Relaxed surfaces of Ru2LaCaGa2 (P4mm)

Miller indices refer to the conventional cell with roughly a = 4.4 Å, c = 6.8 Å. A slab's termination, or an adsorbate's site, needn't be the most stable one. Unless it was free, the lattice is the bulk crystal's, which may come from another functional.

A (001) slab (2 Ca, 4 Ga, 2 La and 4 Ru atoms), relaxed in RPBE with the first 7 atoms held:
12
Lattice="4.5273 0 0 0 4.5273 0 0 0 26.4632" pbc="T T F"
Ca 2.264 2.264 6.669
Ga 0 0 7.421
Ru 2.264 0 8.62
Ru 0 2.264 8.62
Ga 2.264 2.264 9.838
La 0 0 10.608
Ca 2.264 2.264 13.355
Ga 0 0 14.24
Ru 2.264 0 15.462
Ru 0 2.264 15.462
Ga 2.264 2.264 16.609
La 0 0 17.377

A (001) slab with N added as an adsorbate (4 Ca, 8 Ga, 4 La, 1 N and 8 Ru atoms), relaxed in RPBE with the first 14 atoms held:
25
Lattice="4.5273 4.5273 0 -4.5273 4.5273 0 0 0 26.4632" pbc="T T F"
Ca -2.264 2.264 6.669
Ca 2.264 2.264 6.669
Ga 0 0 7.421
Ga 0 4.527 7.421
Ru 0 2.264 8.62
Ru -2.264 4.527 8.62
Ru 2.264 4.527 8.62
Ru 0 6.791 8.62
Ga -2.264 2.264 9.838
Ga 2.264 2.264 9.838
La 0 0 10.608
La 0 4.527 10.608
Ca -2.264 2.264 13.355
Ca 2.264 2.264 13.355
Ga 0.009 0.008 14.287
Ga 0.009 4.519 14.287
Ru 0.032 2.264 15.429
Ru -2.251 4.509 15.445
Ru 2.276 4.546 15.445
Ru -0.014 6.791 15.439
Ga 2.261 6.791 16.486
Ga -2.244 6.791 16.571
La 0.105 4.468 17.536
La -4.423 4.586 17.536
N 0.589 2.264 17.679

A (001) slab with N added as an adsorbate (4 Ca, 8 Ga, 4 La, 1 N and 8 Ru atoms), relaxed in RPBE with the first 14 atoms held:
25
Lattice="4.5273 4.5273 0 -4.5273 4.5273 0 0 0 26.4632" pbc="T T F"
Ca -2.264 2.264 6.669
Ca 2.264 2.264 6.669
Ga 0 0 7.421
Ga 0 4.527 7.421
Ru 0 2.264 8.62
Ru -2.264 4.527 8.62
Ru 2.264 4.527 8.62
Ru 0 6.791 8.62
Ga -2.264 2.264 9.838
Ga 2.264 2.264 9.838
La 0 0 10.608
La 0 4.527 10.608
Ca -2.264 2.264 13.355
Ca 2.264 2.264 13.355
Ga 0 4.541 14.289
Ga 0 9.04 14.288
Ru 0 2.264 15.322
Ru -2.264 4.527 15.484
Ru 2.264 4.527 15.484
Ru 0 6.791 15.465
Ga -2.211 2.263 16.546
Ga 2.211 2.263 16.546
La 0 0.012 17.536
N 0 2.264 17.502
La 0 4.515 17.535
